Relaxed point defects in BiScO3 (R3c)

Each is one defect in a periodic cell, named by the atoms that it adds and removes. Nearby atoms may have rearranged, and its site needn't be the most stable one. Unless it was free, the lattice is the bulk crystal's, which may come from another functional.

One Bi vacancy (Bi11O36Sc12, charge +1), loosely relaxed in r2SCAN:
59
Lattice="5.7556 -6.646 -4.8076 -2.8778 8.3075 -4.8076 5.7556 6.646 4.8076" pbc="T T T"
O 4.017 2.032 -8.149
Sc 2.774 1.705 -6.449
O 5.284 -1.492 -5.66
O 1.841 6.172 -5.713
O 4.723 1.2 -5.621
O 2.49 3.43 -5.465
O 4.45 5.406 -5.538
Bi 5.727 3.396 -4.762
Sc 5.707 0.023 -4.051
Sc 2.909 5.072 -4.098
O -1.735 7.25 -3.401
O 3.902 -0.49 -3.297
O 0.593 1.867 -3.266
O 3.467 -3.207 -3.199
O 6.937 4.492 -3.15
O 0.989 4.9 -3.174
O 3.401 6.874 -3.228
O 3.888 9.541 -3.203
O 6.948 -1.335 -3.118
O 6.111 1.804 -3.144
O 4.198 3.828 -3.125
O 1.11 8.42 -3.144
O 6.846 8.68 -2.797
Bi 2.893 1.653 -2.47
Bi 5.793 -3.214 -2.409
Bi 8.576 1.733 -2.365
Bi 5.774 6.678 -2.422
Bi 0.147 6.69 -2.268
Sc 2.839 -1.653 -1.747
Sc 8.69 -1.65 -1.66
Sc -0.038 3.268 -1.74
Sc 2.927 8.324 -1.707
Sc 5.706 3.365 -1.644
O 2.533 0.154 -0.957
O 4.433 11.894 -0.907
O 10.087 2.154 -0.832
O 1.754 2.813 -0.825
O 7.395 6.858 -0.804
O 1.62 6.98 -0.752
O 4.717 7.903 -0.76
O 2.368 10.047 -0.786
O 1.761 12.695 -0.823
O 8.103 0.128 -0.741
O 4.438 2.069 -0.667
O 7.449 2.795 -0.731
O 5.202 5.142 -0.712
Bi 5.869 0.074 -0.084
Bi 8.622 4.887 -0.059
Bi 5.726 9.957 -0.142
Bi 2.884 4.867 0.026
Sc 2.853 11.56 0.522
Sc 2.792 1.526 0.573
Sc 8.756 1.604 0.747
Sc 5.739 6.633 0.741
O 4.22 10.333 1.516
O 3.178 3.333 1.63
O 7.042 5.238 1.558
O 3.934 6.125 1.615
Bi 5.715 3.37 2.291

One Sc vacancy (Bi12O36Sc11, charge -1), loosely relaxed in r2SCAN:
59
Lattice="5.7556 -6.646 -4.8076 -2.8778 8.3075 -4.8076 5.7556 6.646 4.8076" pbc="T T T"
Bi 2.851 1.673 -9.361
O 4.034 2.987 -8.098
O 3.403 0.02 -7.991
Bi 2.837 4.744 -7.214
O 5.213 -1.445 -5.665
O 4.392 5.308 -5.653
O 5.134 1.258 -5.601
O 7.482 6.053 -5.565
O 2.245 3.579 -5.512
O 1.737 6.327 -5.522
Bi 0.088 3.343 -4.875
Bi 5.767 3.31 -4.886
Sc 5.788 -0.018 -4.135
Sc 8.608 4.9 -4.088
Sc 2.85 5.02 -4.097
O 4.172 3.621 -3.27
O 3.435 6.82 -3.267
O 7.084 -1.384 -3.242
O 3.932 -0.379 -3.241
O 0.492 1.787 -3.174
O 6.287 1.779 -3.198
O 1.038 4.527 -3.223
O 1.331 8.682 -3.215
O 3.31 -3.188 -3.111
O 6.853 4.498 -3.109
O 6.943 8.707 -3.149
O 3.983 9.512 -3.13
Bi 2.916 1.65 -2.566
Bi -0.224 6.689 -2.518
Bi 5.949 6.82 -2.47
Bi 8.63 1.724 -2.379
Bi 2.938 11.591 -2.374
Sc 5.7 3.331 -1.755
Sc 8.622 -1.682 -1.654
Sc 2.862 -1.617 -1.703
Sc -0.019 3.391 -1.722
Sc 2.952 8.239 -1.736
O 2.323 0.24 -0.861
O 4.425 1.962 -0.905
O 8.167 0.127 -0.79
O 7.473 2.873 -0.766
O 1.94 3.23 -0.808
O 4.761 7.814 -0.84
O 4.457 11.989 -0.765
O 10.208 2.104 -0.726
O 4.834 4.984 -0.716
O 1.918 6.644 -0.745
O 7.186 6.643 -0.722
O 2.431 9.977 -0.741
Bi 5.748 -0.048 -0.055
Bi 8.583 4.993 -0.057
Bi 2.881 4.96 0.098
Sc 2.952 1.663 0.619
Sc 8.583 1.724 0.714
Sc 5.723 6.649 0.729
O 3.407 3.465 1.574
O 7.011 5.289 1.627
O 3.907 6.169 1.622
O 4.159 10.325 1.701

One Sc vacancy (Bi12O36Sc11, charge -2, atomic moments summing to 0.9 μB), loosely relaxed in r2SCAN:
59
Lattice="5.7556 -6.646 -4.8076 -2.8778 8.3075 -4.8076 5.7556 6.646 4.8076" pbc="T T T"
Bi 2.853 1.653 -9.345
O 4.031 2.955 -8.056
O 3.402 -0.005 -8.002
Bi 2.849 4.753 -7.216
O 5.229 -1.477 -5.655
O 4.967 1.242 -5.555
O 4.407 5.295 -5.649
O 2.257 3.578 -5.519
O 1.753 6.297 -5.535
Bi 0.095 3.327 -4.88
Bi 5.714 3.278 -4.873
Sc 5.779 -0.021 -4.114
Sc 8.612 4.891 -4.115
Sc 2.841 5.022 -4.102
O 3.413 6.818 -3.257
O 7.079 -1.364 -3.235
O 3.939 -0.443 -3.232
O 0.494 1.781 -3.195
O 6.254 1.773 -3.188
O 4.163 3.651 -3.237
O 1.044 4.516 -3.215
O 1.316 8.682 -3.211
O 6.929 8.683 -3.171
O 3.96 9.521 -3.172
O 3.323 -3.211 -3.136
O 6.859 4.483 -3.138
Bi 2.868 1.664 -2.503
Bi -0.213 6.727 -2.458
Bi 8.623 1.683 -2.406
Bi 5.958 6.77 -2.424
Bi 2.901 11.604 -2.405
Sc 8.618 -1.687 -1.707
Sc 2.872 -1.647 -1.707
Sc 5.725 3.331 -1.739
Sc -0.032 3.359 -1.735
Sc 2.931 8.259 -1.743
O 4.43 1.992 -0.867
O 8.137 0.113 -0.81
O 2.365 0.182 -0.841
O 10.187 2.065 -0.767
O 7.492 2.853 -0.785
O 1.848 2.994 -0.845
O 4.737 7.811 -0.835
O 2.405 10.013 -0.786
O 4.455 11.958 -0.792
O 1.738 12.726 -0.776
O 5.059 5.021 -0.713
O 7.249 6.733 -0.705
O 1.772 6.842 -0.736
Bi 5.729 -0.037 -0.055
Bi 2.884 4.99 -0.004
Bi 8.594 5.025 -0.049
Sc 2.922 1.673 0.632
Sc 8.581 1.708 0.692
Sc 5.737 6.628 0.721
O 3.387 3.456 1.573
O 7.032 5.301 1.634
O 3.926 6.175 1.616
O 4.155 10.291 1.656

One Sc vacancy (Bi12O36Sc11, charge +1, atomic moments summing to 1.7 μB), loosely relaxed in r2SCAN:
59
Lattice="5.7556 -6.646 -4.8076 -2.8778 8.3075 -4.8076 5.7556 6.646 4.8076" pbc="T T T"
Bi 2.865 1.734 -9.274
O 3.361 0.018 -7.958
O 4.053 3.008 -7.913
O 4.346 5.269 -5.683
O 1.668 5.628 -5.669
O 5.236 -1.574 -5.608
O 1.854 0.805 -5.508
O 4.895 1.167 -5.519
O 2.41 1.918 -5.451
Bi 5.686 3.255 -4.924
Bi 2.967 -1.653 -4.828
Bi -0.019 3.511 -4.85
Sc 8.55 4.985 -4.163
Sc 5.831 0.02 -4.102
Sc 2.909 5.112 -4.045
O 3.276 -3.139 -3.336
O 7.085 -1.475 -3.269
O 4.125 3.626 -3.3
O 6.754 4.565 -3.296
O 3.872 9.523 -3.347
O 0.557 1.783 -3.188
O 6.279 1.817 -3.184
O 1.163 4.471 -3.187
O 1.316 8.61 -3.156
O 6.891 8.761 -3.241
O 4.1 -0.549 -3.142
O 3.533 6.765 -3.131
Bi 5.849 -3.274 -2.614
Bi 8.614 1.702 -2.506
Bi 5.695 6.775 -2.536
Bi 2.834 1.605 -2.394
Bi -0.268 6.689 -2.42
Sc 5.802 3.443 -1.795
Sc 2.897 -1.681 -1.719
Sc 8.638 -1.665 -1.708
Sc 0.034 3.277 -1.737
Sc 2.865 8.306 -1.707
O 8.004 0.184 -0.935
O 7.607 2.98 -0.924
O 2.397 10.116 -0.867
O 10.185 2.024 -0.849
O 1.82 2.806 -0.776
O 5.465 5.284 -0.831
O 4.782 7.943 -0.816
O 4.471 11.949 -0.804
O 1.78 12.856 -0.8
O 2.611 0.098 -0.726
O 4.579 2.094 -0.72
O 1.791 6.924 -0.645
Bi 5.645 0.201 -0.105
Bi 2.89 5.009 -0.088
Sc 8.584 1.714 0.569
Sc 2.918 1.679 0.751
Sc 5.668 6.687 0.78
O 4.242 10.35 1.517
O 7.121 5.514 1.609
O 3.921 6.147 1.588
O 3.444 3.433 1.686
Bi 5.701 3.369 2.358

One Sc vacancy (Bi12O36Sc11, charge +3), loosely relaxed in r2SCAN:
59
Lattice="5.7556 -6.646 -4.8076 -2.8778 8.3075 -4.8076 5.7556 6.646 4.8076" pbc="T T T"
Bi 2.898 1.607 -9.165
O 3.329 -0.128 -7.915
O 4.224 2.827 -7.89
Bi 3.068 4.779 -7.288
O 1.794 5.79 -5.665
O 5.158 -1.472 -5.604
O 4.519 5.146 -5.626
O 2.404 3.076 -5.35
O 1.815 0.805 -5.342
O 2.805 1.738 -5.022
Bi 5.87 3.178 -4.963
Sc 2.939 4.975 -4.079
Sc 5.892 -0.154 -4.044
O 3.418 -3.037 -3.382
O 6.676 4.431 -3.42
O 3.929 -0.236 -3.269
O 1.395 8.485 -3.315
O 3.954 9.474 -3.308
O 7.078 -1.553 -3.229
O 6.247 1.705 -3.247
O 3.598 6.702 -3.188
O 0.727 1.817 -3.126
O 3.994 3.467 -3.087
O 1.06 4.67 -3.14
O 6.927 8.787 -3.149
Bi -0.039 6.507 -2.565
Bi 8.689 1.63 -2.463
Bi 5.754 6.842 -2.48
Bi 2.918 1.634 -2.42
Sc 2.942 -1.725 -1.77
Sc 5.806 3.355 -1.801
Sc 2.833 8.265 -1.779
Sc 8.71 -1.696 -1.682
Sc 0.018 3.307 -1.682
O 2.539 0.123 -0.875
O 4.566 1.954 -0.854
O 10.216 2.019 -0.856
O 7.595 2.911 -0.918
O 2.275 10.023 -0.876
O 8.15 0.107 -0.841
O 1.9 2.848 -0.817
O 5.506 5.206 -0.805
O 1.359 7.095 -0.845
O 4.717 7.9 -0.792
O 4.502 11.895 -0.831
O 1.844 12.762 -0.836
Bi 5.839 0.055 -0.116
Bi 8.598 5.014 -0.136
Bi 5.73 9.991 -0.089
Bi 3.021 4.871 -0.05
Sc 8.655 1.75 0.616
Sc 2.837 11.547 0.637
Sc 3.009 1.578 0.676
Sc 5.77 6.671 0.788
O 3.487 3.434 1.529
O 7.071 5.346 1.622
O 3.987 6.132 1.6
O 4.241 10.229 1.555
Bi 5.804 3.402 2.316

One Sc vacancy (Bi12O36Sc11, atomic moments summing to 0.9 μB), loosely relaxed in r2SCAN:
59
Lattice="5.7556 -6.646 -4.8076 -2.8778 8.3075 -4.8076 5.7556 6.646 4.8076" pbc="T T T"
Bi 2.888 1.741 -9.273
O 3.392 0.015 -7.984
O 4.086 2.996 -7.94
O 4.355 5.261 -5.681
O 1.69 5.681 -5.656
O 5.207 -1.54 -5.623
O 4.893 1.188 -5.54
O 2.25 1.861 -5.304
Bi 5.709 3.249 -4.929
Bi 2.928 -1.595 -4.837
Bi 0.027 3.445 -4.842
Sc 5.816 0.021 -4.117
Sc 2.933 5.132 -4.036
O 3.307 -3.108 -3.344
O 7.047 -1.483 -3.266
O 4.144 3.636 -3.283
O 6.818 4.528 -3.287
O 3.899 9.541 -3.339
O 4.044 -0.495 -3.171
O 6.286 1.801 -3.194
O 1.204 4.437 -3.191
O 3.541 6.804 -3.157
O 1.325 8.64 -3.171
O 6.902 8.782 -3.227
O 0.498 1.768 -3.132
Bi 5.852 -3.299 -2.608
Bi 2.812 1.642 -2.471
Bi 8.625 1.704 -2.499
Bi 5.804 6.846 -2.487
Bi -0.257 6.719 -2.425
Sc 5.801 3.447 -1.796
Sc 2.891 -1.68 -1.716
Sc 8.642 -1.666 -1.712
Sc 0.026 3.309 -1.723
Sc 2.871 8.293 -1.716
O 8.032 0.181 -0.923
O 7.594 2.963 -0.919
O 2.385 10.09 -0.863
O 10.181 2.043 -0.84
O 1.816 2.847 -0.779
O 5.46 5.259 -0.819
O 4.753 7.946 -0.821
O 4.478 11.915 -0.829
O 1.781 12.83 -0.812
O 2.576 0.109 -0.75
O 4.597 2.091 -0.731
O 1.774 6.911 -0.666
O 7.423 7.312 -0.649
Bi 5.686 0.199 -0.091
Bi 2.905 5 -0.085
Sc 8.592 1.753 0.574
Sc 2.825 11.609 0.63
Sc 2.946 1.694 0.693
Sc 5.704 6.669 0.779
O 4.259 10.347 1.515
O 3.905 6.16 1.581
O 3.421 3.451 1.658
O 7.076 5.435 1.657
Bi 5.723 3.357 2.349

One Sc vacancy (Bi12O36Sc11, charge +2, atomic moments summing to 0.9 μB), loosely relaxed in r2SCAN:
59
Lattice="5.7556 -6.646 -4.8076 -2.8778 8.3075 -4.8076 5.7556 6.646 4.8076" pbc="T T T"
Bi 2.904 1.661 -9.181
O 3.396 -0.064 -7.975
O 4.084 2.978 -7.856
O 4.439 5.249 -5.653
O 1.752 5.723 -5.65
O 5.225 -1.524 -5.643
O 2.726 1.569 -5.48
O 3.992 1.163 -5.425
Bi 5.746 3.295 -4.882
Sc 5.793 -0.078 -4.081
Sc 2.967 5.155 -4.041
O 6.766 4.461 -3.355
O 3.33 -3.188 -3.286
O 4.095 3.659 -3.261
O 1.355 8.592 -3.26
O 3.897 9.538 -3.309
O 7.059 -1.419 -3.233
O 4.036 -0.573 -3.17
O 6.128 1.742 -3.21
O 0.607 1.828 -3.197
O 1.118 4.661 -3.139
O 3.555 6.812 -3.128
O 6.895 8.742 -3.135
Bi 5.881 -3.286 -2.582
Bi 8.615 1.669 -2.457
Bi -0.034 6.497 -2.543
Bi 5.728 6.84 -2.47
Bi 2.883 1.594 -2.38
Sc 5.752 3.417 -1.786
Sc 2.909 -1.715 -1.718
Sc 8.689 -1.642 -1.686
Sc 0.033 3.269 -1.734
Sc 2.8 8.338 -1.74
O 8.095 0.15 -0.868
O 10.147 2.075 -0.871
O 7.512 2.886 -0.893
O 2.306 10.111 -0.899
O 4.491 11.842 -0.85
O 1.84 2.857 -0.776
O 5.397 5.234 -0.781
O 1.365 7.133 -0.83
O 4.733 7.979 -0.797
O 1.821 12.827 -0.826
O 2.549 0.08 -0.734
O 4.549 2.083 -0.728
O 7.576 7.16 -0.661
Bi 5.723 0.217 -0.121
Bi 5.742 10.018 -0.09
Bi 2.958 4.912 -0.043
Bi 8.684 4.92 -0.037
Sc 8.61 1.701 0.615
Sc 2.839 11.587 0.611
Sc 2.914 1.638 0.729
Sc 5.729 6.683 0.8
O 4.269 10.279 1.466
O 3.411 3.496 1.566
O 7.084 5.397 1.638
O 3.933 6.191 1.589
Bi 5.771 3.394 2.32
